Relaxed structures from a DFT study of Ni substituting for Al at the Σ3 (111)[1-10] symmetric tilt grain boundary in CsCl-type RhAl

They can include metastable forms and reference structures, such as a clean host or a free molecule. Learned potentials proposed many of the starting structures, and made any amorphous part.

A periodic cell (Al63NiRh64, net moment 0.8 μB), relaxed in r2SCAN:
128
Lattice="11.9142 0 0 0 11.9142 0 0 0 11.9142" pbc="T T T"
Rh 5.959 0.002 0.003
Rh 8.931 0.002 0.003
Rh 5.96 2.976 0.003
Rh 8.931 2.976 0.003
Rh 0.002 5.96 0.003
Rh 2.975 5.96 0.003
Rh 5.956 5.957 0.002
Rh 8.935 5.957 0.002
Rh 0.001 8.932 0.003
Rh 2.975 8.932 0.003
Rh 5.956 8.935 0.002
Rh 8.935 8.936 0.001
Ni 1.488 1.489 1.49
Al 4.419 1.489 1.489
Al 7.445 1.489 1.49
Al 10.472 1.489 1.49
Al 1.489 4.419 1.489
Al 4.462 4.464 1.49
Al 7.446 4.466 1.49
Al 10.429 4.464 1.49
Al 1.488 7.446 1.49
Al 4.464 7.446 1.49
Al 7.445 7.446 1.49
Al 10.427 7.446 1.49
Al 4.462 10.429 1.49
Al 7.445 10.427 1.49
Al 10.429 10.429 1.49
Al 1.488 10.473 1.49
Rh 5.96 0.002 2.977
Rh 8.931 0.002 2.977
Rh 2.99 2.989 2.993
Rh 5.96 2.976 2.977
Rh 8.932 2.976 2.977
Rh 11.903 2.989 2.993
Rh 0.002 5.96 2.977
Rh 2.975 5.96 2.977
Rh 5.956 5.957 2.979
Rh 8.935 5.957 2.978
Rh 0.002 8.932 2.976
Rh 2.975 8.932 2.977
Rh 5.956 8.935 2.978
Rh 8.935 8.936 2.978
Rh 2.991 11.904 2.991
Rh 11.9 11.904 2.991
Al 1.488 1.488 4.421
Al 4.463 1.489 4.465
Al 7.446 1.489 4.466
Al 10.428 1.489 4.465
Al 1.489 4.464 4.465
Al 4.462 4.463 4.464
Al 7.446 4.465 4.465
Al 10.43 4.462 4.463
Al 1.488 7.446 4.466
Al 4.463 7.446 4.465
Al 7.446 7.446 4.468
Al 10.428 7.446 4.465
Al 1.488 10.429 4.464
Al 4.461 10.43 4.462
Al 7.445 10.428 4.465
Al 10.431 10.431 4.462
Rh 0.002 0.002 5.961
Rh 2.976 0.002 5.961
Rh 5.956 0.001 5.958
Rh 8.935 0.001 5.958
Rh 0.001 2.977 5.962
Rh 2.976 2.976 5.962
Rh 5.957 2.978 5.958
Rh 8.935 2.978 5.958
Rh 0 5.957 5.958
Rh 2.977 5.957 5.958
Rh 5.955 5.955 5.956
Rh 8.937 5.955 5.956
Rh 0 8.935 5.957
Rh 2.977 8.936 5.957
Rh 5.954 8.937 5.956
Rh 8.937 8.937 5.956
Al 1.488 1.489 7.447
Al 4.464 1.489 7.447
Al 7.445 1.489 7.447
Al 10.427 1.489 7.447
Al 1.488 4.466 7.447
Al 4.463 4.465 7.447
Al 7.445 4.468 7.447
Al 10.427 4.465 7.447
Al 1.488 7.446 7.447
Al 4.467 7.446 7.447
Al 7.445 7.446 7.447
Al 10.424 7.446 7.447
Al 1.488 10.427 7.447
Al 4.464 10.427 7.447
Al 7.445 10.424 7.447
Al 10.428 10.428 7.447
Rh 0.001 0.002 8.932
Rh 2.976 0.002 8.932
Rh 5.956 0.001 8.936
Rh 8.934 0.001 8.936
Rh 0.001 2.976 8.933
Rh 2.975 2.976 8.933
Rh 5.956 2.978 8.936
Rh 8.935 2.978 8.936
Rh 0 5.957 8.937
Rh 2.977 5.957 8.937
Rh 5.954 5.955 8.938
Rh 8.937 5.955 8.938
Rh 0 8.935 8.936
Rh 2.977 8.935 8.936
Rh 5.954 8.937 8.938
Rh 8.936 8.937 8.938
Al 4.463 1.489 10.429
Al 7.445 1.489 10.428
Al 10.428 1.489 10.429
Al 1.488 4.464 10.43
Al 4.46 4.462 10.432
Al 7.445 4.465 10.429
Al 10.431 4.462 10.432
Al 1.488 7.446 10.428
Al 4.463 7.446 10.429
Al 7.445 7.446 10.426
Al 10.428 7.446 10.429
Al 1.488 10.428 10.429
Al 4.461 10.43 10.431
Al 7.445 10.428 10.429
Al 10.429 10.429 10.43
Al 1.489 1.49 10.473
Rh 2.991 2.989 11.902
Rh 11.901 2.988 11.903
Rh 2.988 11.903 11.901
Rh 11.901 11.904 11.901

A periodic cell (Al55NiRh56, net moment 1 μB), relaxed in r2SCAN with the first 20 atoms held:
112
Lattice="8.4246 0 0 4.2123 7.2959 0 0 0 24.8671" pbc="T T T"
Rh 2.106 1.216 0
Rh 6.318 1.216 0
Rh 4.212 4.864 0
Rh 8.425 4.864 0
Al 0 0 1.223
Al 4.212 0 1.223
Al 2.106 3.648 1.223
Al 6.318 3.648 1.223
Rh 4.212 2.432 1.934
Rh 8.425 2.432 1.934
Rh 6.318 6.08 1.934
Rh 10.531 6.08 1.934
Rh 4.212 2.432 22.933
Rh 8.425 2.432 22.933
Rh 6.318 6.08 22.933
Rh 10.531 6.08 22.933
Al 0 0 23.644
Al 4.212 0 23.644
Al 2.106 3.648 23.644
Al 6.318 3.648 23.644
Al 2.106 1.216 2.719
Al 6.318 1.216 2.719
Al 4.212 4.864 2.719
Al 8.424 4.864 2.717
Rh 0 0 3.684
Rh 4.212 -0.001 3.681
Rh 2.106 3.648 3.681
Rh 6.319 3.648 3.681
Al 4.212 2.431 4.488
Al 8.424 2.43 4.491
Al 6.318 6.079 4.491
Al 10.531 6.08 4.491
Rh 2.107 1.215 5.369
Rh 6.318 1.215 5.368
Rh 4.212 4.862 5.368
Rh 8.425 4.863 5.363
Al 2.106 3.646 6.229
Al 6.319 3.646 6.229
Al 4.212 7.294 6.238
Al 8.425 7.294 6.228
Rh 4.212 2.429 7.084
Rh 8.425 2.434 7.083
Rh 6.322 6.075 7.083
Rh 10.527 6.075 7.083
Al 2.105 1.211 7.98
Al 6.32 1.211 7.98
Al 4.213 4.862 7.981
Al 8.425 4.86 7.969
Rh 4.213 7.293 8.746
Rh 6.323 3.646 8.763
Rh 10.527 3.647 8.763
Rh 8.425 7.287 8.762
Al 4.213 2.427 9.738
Al 8.425 2.379 9.776
Al 6.276 6.1 9.776
Al 10.573 6.1 9.777
Rh 2.118 1.218 10.524
Rh 6.307 1.218 10.525
Rh 4.213 4.847 10.526
Rh 8.425 4.86 10.497
Al 2.106 3.644 11.213
Al 6.319 3.644 11.213
Al 8.424 7.292 11.213
Ni 4.212 7.293 11.272
Rh 4.212 2.432 12.45
Rh 8.425 2.51 12.452
Rh 6.389 6.038 12.454
Rh 10.459 6.038 12.454
Al 4.212 7.288 13.503
Al 6.321 3.644 13.648
Al 10.527 3.644 13.648
Al 8.424 7.286 13.648
Rh 2.101 1.207 14.341
Rh 6.322 1.208 14.341
Rh 4.212 4.863 14.341
Rh 8.424 4.858 14.376
Al 4.212 2.426 15.125
Al 8.424 2.418 15.123
Al 6.311 6.078 15.123
Al 10.537 6.078 15.123
Rh 2.107 3.642 16.104
Rh 6.317 3.642 16.104
Rh 4.212 7.291 16.059
Rh 8.424 7.293 16.104
Al 2.102 1.209 16.89
Al 6.321 1.209 16.89
Al 4.212 4.863 16.89
Al 8.424 4.859 16.904
Rh 4.212 2.428 17.781
Rh 8.424 2.424 17.78
Rh 6.315 6.078 17.781
Rh 10.533 6.078 17.781
Al 2.107 3.644 18.64
Al 6.317 3.644 18.64
Al 4.212 7.293 18.622
Al 8.424 7.295 18.64
Rh 2.105 1.214 19.497
Rh 6.319 1.214 19.497
Rh 4.212 4.863 19.497
Rh 8.424 4.862 19.499
Al 4.212 2.431 20.379
Al 8.424 2.43 20.38
Al 6.317 6.079 20.38
Al 10.531 6.079 20.38
Rh 2.106 3.647 21.185
Rh 6.318 3.647 21.185
Rh 4.212 7.295 21.181
Rh 8.424 7.295 21.185
Al 2.106 1.215 22.151
Al 6.319 1.216 22.151
Al 4.212 4.864 22.151
Al 8.424 4.864 22.153

A periodic cell (Al55NiRh56, net moment 1 μB), relaxed in r2SCAN with the first 20 atoms held:
112
Lattice="8.4246 0 0 4.2123 7.2959 0 0 0 24.8671" pbc="T T T"
Rh 2.106 1.216 0
Rh 6.318 1.216 0
Rh 4.212 4.864 0
Rh 8.425 4.864 0
Al 0 0 1.223
Al 4.212 0 1.223
Al 2.106 3.648 1.223
Al 6.318 3.648 1.223
Rh 4.212 2.432 1.934
Rh 8.425 2.432 1.934
Rh 6.318 6.08 1.934
Rh 10.531 6.08 1.934
Rh 4.212 2.432 22.933
Rh 8.425 2.432 22.933
Rh 6.318 6.08 22.933
Rh 10.531 6.08 22.933
Al 0 0 23.644
Al 4.212 0 23.644
Al 2.106 3.648 23.644
Al 6.318 3.648 23.644
Al 2.106 1.216 2.718
Al 6.318 1.216 2.718
Al 4.212 4.863 2.718
Al 8.424 4.864 2.716
Rh 0 -0.001 3.676
Rh 4.212 -0.001 3.678
Rh 2.106 3.648 3.678
Rh 6.319 3.648 3.678
Al 4.212 2.431 4.494
Al 8.425 2.431 4.485
Al 6.318 6.079 4.485
Al 10.531 6.079 4.485
Rh 2.104 1.213 5.359
Rh 6.321 1.213 5.359
Rh 4.212 4.866 5.36
Rh 8.425 4.863 5.361
Al 4.212 0 6.224
Al 2.107 3.645 6.223
Al 6.317 3.645 6.223
Al 4.212 7.294 6.225
Rh 4.212 2.43 7.076
Rh 8.425 2.425 7.069
Rh 6.315 6.079 7.069
Rh 10.534 6.079 7.069
Al 2.128 1.225 7.984
Al 6.296 1.225 7.984
Al 4.213 4.835 7.985
Al 8.424 4.86 7.981
Rh 6.335 3.653 8.748
Rh 10.515 3.654 8.747
Rh 4.212 7.292 8.744
Rh 8.425 7.274 8.748
Al 8.425 2.438 9.725
Al 6.328 6.07 9.726
Al 10.522 6.07 9.726
Ni 4.212 2.428 9.751
Rh 2.074 1.193 10.518
Rh 6.351 1.193 10.518
Rh 4.213 4.897 10.519
Rh 8.425 4.86 10.556
Al 4.212 0.071 11.178
Al 2.17 3.607 11.178
Al 6.254 3.607 11.178
Al 4.213 7.293 11.2
Rh 8.424 2.436 12.45
Rh 4.212 2.431 12.467
Rh 6.321 6.078 12.45
Rh 10.528 6.078 12.45
Al 6.327 3.647 13.631
Al 10.522 3.647 13.631
Al 4.212 7.29 13.645
Al 8.424 7.28 13.631
Rh 2.106 1.21 14.36
Rh 6.318 1.21 14.36
Rh 4.212 4.858 14.359
Rh 8.424 4.859 14.36
Al 4.212 2.426 15.135
Al 8.424 2.425 15.134
Al 6.317 6.075 15.135
Al 10.531 6.075 15.135
Rh 2.105 3.644 16.1
Rh 6.319 3.643 16.1
Rh 4.212 7.291 16.105
Rh 8.424 7.29 16.1
Al 2.107 1.212 16.904
Al 6.317 1.212 16.904
Al 4.212 4.859 16.904
Al 8.424 4.859 16.905
Rh 4.212 2.428 17.785
Rh 8.424 2.428 17.786
Rh 6.318 6.076 17.786
Rh 10.53 6.076 17.786
Al 2.106 3.645 18.643
Al 6.318 3.645 18.643
Al 4.212 7.293 18.645
Al 8.424 7.293 18.643
Rh 2.106 1.214 19.502
Rh 6.318 1.214 19.503
Rh 4.212 4.862 19.503
Rh 8.424 4.862 19.503
Al 4.212 2.431 20.384
Al 8.424 2.431 20.384
Al 6.318 6.079 20.384
Al 10.531 6.079 20.384
Rh 0 -0.001 21.187
Rh 2.106 3.647 21.187
Rh 6.318 3.647 21.187
Rh 8.424 7.295 21.187
Al 2.106 1.216 22.154
Al 6.319 1.216 22.155
Al 4.212 4.864 22.154
Al 8.425 4.864 22.155

A slab (Al55NiRh56, net moment 1 μB), relaxed in r2SCAN with the first 20 atoms held:
112
Lattice="8.4246 0 0 4.2123 7.2959 0 0 0 36.31" pbc="T T F"
Rh 4.208 2.438 16.63
Rh 8.42 2.438 16.63
Rh 6.314 6.086 16.63
Rh 10.526 6.086 16.63
Al 4.208 0.006 17.323
Al 8.421 0.006 17.323
Al 6.314 3.654 17.323
Al 10.527 3.654 17.323
Rh 2.102 1.222 18.542
Rh 6.314 1.222 18.542
Rh 4.208 4.87 18.542
Rh 8.42 4.87 18.542
Al 4.208 0.006 19.759
Al 8.421 0.006 19.759
Al 6.314 3.654 19.759
Al 10.527 3.654 19.759
Rh 4.208 2.438 20.448
Rh 8.42 2.438 20.448
Rh 6.314 6.086 20.448
Rh 10.526 6.086 20.448
Rh 4.208 2.437 6.501
Rh 8.42 2.437 6.501
Rh 6.314 6.085 6.501
Rh 10.526 6.085 6.501
Al 4.208 0.006 7.134
Al 8.42 0.006 7.135
Al 6.314 3.654 7.134
Al 10.526 3.654 7.134
Rh 2.102 1.222 8.092
Rh 6.314 1.222 8.092
Rh 4.208 4.87 8.092
Rh 8.42 4.87 8.092
Al 4.208 2.438 8.888
Al 8.42 2.438 8.888
Al 6.314 6.086 8.888
Al 10.526 6.086 8.888
Rh 4.208 0.005 9.799
Rh 8.42 0.005 9.799
Rh 6.314 3.654 9.799
Rh 10.526 3.654 9.799
Al 2.102 1.221 10.591
Al 6.314 1.221 10.591
Al 4.208 4.869 10.591
Al 8.42 4.869 10.591
Rh 4.208 2.438 11.5
Rh 8.42 2.438 11.5
Rh 6.314 6.086 11.5
Rh 10.526 6.086 11.5
Al 4.208 0.005 12.32
Al 8.42 0.005 12.32
Al 6.314 3.653 12.32
Al 10.526 3.653 12.32
Rh 2.102 1.222 13.198
Rh 6.314 1.222 13.198
Rh 4.208 4.869 13.198
Rh 8.42 4.869 13.198
Al 4.208 2.437 14.073
Al 8.42 2.437 14.073
Al 6.314 6.085 14.073
Al 10.526 6.085 14.073
Rh 4.208 0.005 14.877
Rh 8.42 0.005 14.877
Rh 6.314 3.653 14.877
Rh 10.526 3.653 14.877
Al 2.102 1.222 15.834
Al 6.314 1.222 15.834
Al 4.208 4.87 15.834
Al 8.42 4.869 15.834
Al 2.103 1.222 21.247
Al 6.313 1.222 21.247
Al 4.208 4.868 21.247
Al 8.42 4.869 21.248
Rh 4.208 0.006 22.2
Rh 8.42 0.005 22.199
Rh 6.313 3.653 22.2
Rh 10.527 3.652 22.2
Al 4.208 2.437 23.034
Al 8.42 2.437 23.011
Al 6.315 6.084 23.011
Al 10.526 6.084 23.011
Rh 2.1 1.22 23.873
Rh 6.316 1.22 23.873
Rh 4.208 4.871 23.873
Rh 8.42 4.869 23.879
Al 4.208 0.009 24.752
Al 8.42 0.005 24.755
Al 6.31 3.65 24.751
Al 10.53 3.65 24.751
Rh 4.208 2.437 25.61
Rh 8.42 2.434 25.582
Rh 6.312 6.087 25.581
Rh 10.528 6.087 25.581
Al 2.116 1.229 26.471
Al 6.299 1.229 26.471
Al 4.208 4.852 26.471
Al 8.42 4.868 26.484
Rh 4.208 0.007 27.255
Rh 8.42 0.005 27.262
Rh 6.312 3.652 27.254
Rh 10.528 3.652 27.254
Al 8.42 2.454 28.273
Al 6.328 6.076 28.273
Al 10.512 6.076 28.273
Ni 4.208 2.436 28.497
Rh 2.058 1.196 28.941
Rh 6.358 1.196 28.941
Rh 4.208 4.917 28.941
Rh 8.42 4.87 28.973
Al 4.208 0.127 29.743
Al 2.207 3.591 29.742
Al 6.209 3.591 29.742
Al 8.42 0.004 29.792

A slab (Al55NiRh56, net moment 1.2 μB), relaxed in r2SCAN with the first 20 atoms held:
112
Lattice="8.4246 0 0 4.2123 7.2959 0 0 0 36.31" pbc="T T F"
Rh 4.208 2.438 16.63
Rh 8.42 2.438 16.63
Rh 6.314 6.086 16.63
Rh 10.526 6.086 16.63
Al 4.208 0.006 17.323
Al 8.421 0.006 17.323
Al 6.314 3.654 17.323
Al 10.527 3.654 17.323
Rh 2.102 1.222 18.542
Rh 6.314 1.222 18.542
Rh 4.208 4.87 18.542
Rh 8.42 4.87 18.542
Al 4.208 0.006 19.759
Al 8.421 0.006 19.759
Al 6.314 3.654 19.759
Al 10.527 3.654 19.759
Rh 4.208 2.438 20.448
Rh 8.42 2.438 20.448
Rh 6.314 6.086 20.448
Rh 10.526 6.086 20.448
Rh 4.208 2.437 6.501
Rh 8.42 2.438 6.501
Rh 6.314 6.085 6.501
Rh 10.526 6.085 6.501
Al 4.208 0.006 7.134
Al 8.42 0.006 7.134
Al 6.314 3.654 7.134
Al 10.526 3.654 7.134
Rh 2.102 1.222 8.092
Rh 6.314 1.222 8.092
Rh 4.208 4.87 8.092
Rh 8.42 4.87 8.092
Al 4.208 2.438 8.888
Al 8.42 2.438 8.888
Al 6.314 6.086 8.888
Al 10.526 6.086 8.888
Rh 4.208 0.006 9.799
Rh 8.42 0.006 9.799
Rh 6.314 3.654 9.799
Rh 10.526 3.654 9.799
Al 2.102 1.221 10.591
Al 6.314 1.221 10.591
Al 4.208 4.869 10.591
Al 8.42 4.869 10.591
Rh 4.208 2.438 11.499
Rh 8.42 2.438 11.5
Rh 6.314 6.086 11.5
Rh 10.526 6.086 11.5
Al 4.208 0.005 12.32
Al 8.42 0.005 12.32
Al 6.314 3.653 12.32
Al 10.526 3.653 12.32
Rh 2.102 1.222 13.199
Rh 6.314 1.222 13.199
Rh 4.208 4.87 13.199
Rh 8.42 4.87 13.199
Al 4.208 2.437 14.073
Al 8.42 2.437 14.073
Al 6.314 6.085 14.073
Al 10.526 6.085 14.073
Rh 4.208 0.005 14.877
Rh 8.42 0.005 14.877
Rh 6.314 3.653 14.877
Rh 10.526 3.653 14.877
Al 2.102 1.222 15.833
Al 6.314 1.222 15.833
Al 4.208 4.87 15.833
Al 8.42 4.87 15.833
Al 2.101 1.221 21.245
Al 6.314 1.221 21.245
Al 4.208 4.87 21.245
Al 8.42 4.87 21.247
Rh 4.208 0.005 22.201
Rh 8.42 0.005 22.203
Rh 6.313 3.652 22.201
Rh 10.527 3.652 22.201
Al 4.208 2.436 23.013
Al 8.42 2.436 23.012
Al 6.314 6.085 23.012
Al 10.527 6.085 23.012
Rh 2.1 1.22 23.878
Rh 6.315 1.22 23.878
Rh 4.208 4.87 23.877
Rh 8.42 4.869 23.877
Al 4.208 0.004 24.75
Al 8.42 0.004 24.761
Al 6.314 3.652 24.75
Al 10.526 3.652 24.75
Rh 4.208 2.437 25.59
Rh 8.42 2.444 25.589
Rh 6.319 6.081 25.59
Rh 10.521 6.081 25.59
Al 2.102 1.22 26.472
Al 6.314 1.22 26.472
Al 4.208 4.868 26.472
Al 8.42 4.868 26.486
Rh 4.208 0.004 27.26
Rh 8.42 0.005 27.264
Rh 6.313 3.652 27.262
Rh 10.527 3.652 27.262
Al 4.208 2.434 28.323
Al 8.42 2.416 28.296
Al 6.293 6.097 28.3
Al 10.547 6.097 28.3
Rh 2.104 1.224 28.954
Rh 6.311 1.224 28.954
Rh 4.208 4.862 28.953
Rh 8.42 4.871 28.984
Ni 8.42 0.001 29.807
Al 6.321 3.658 29.792
Al 10.519 3.658 29.792
Al 8.42 7.292 29.789
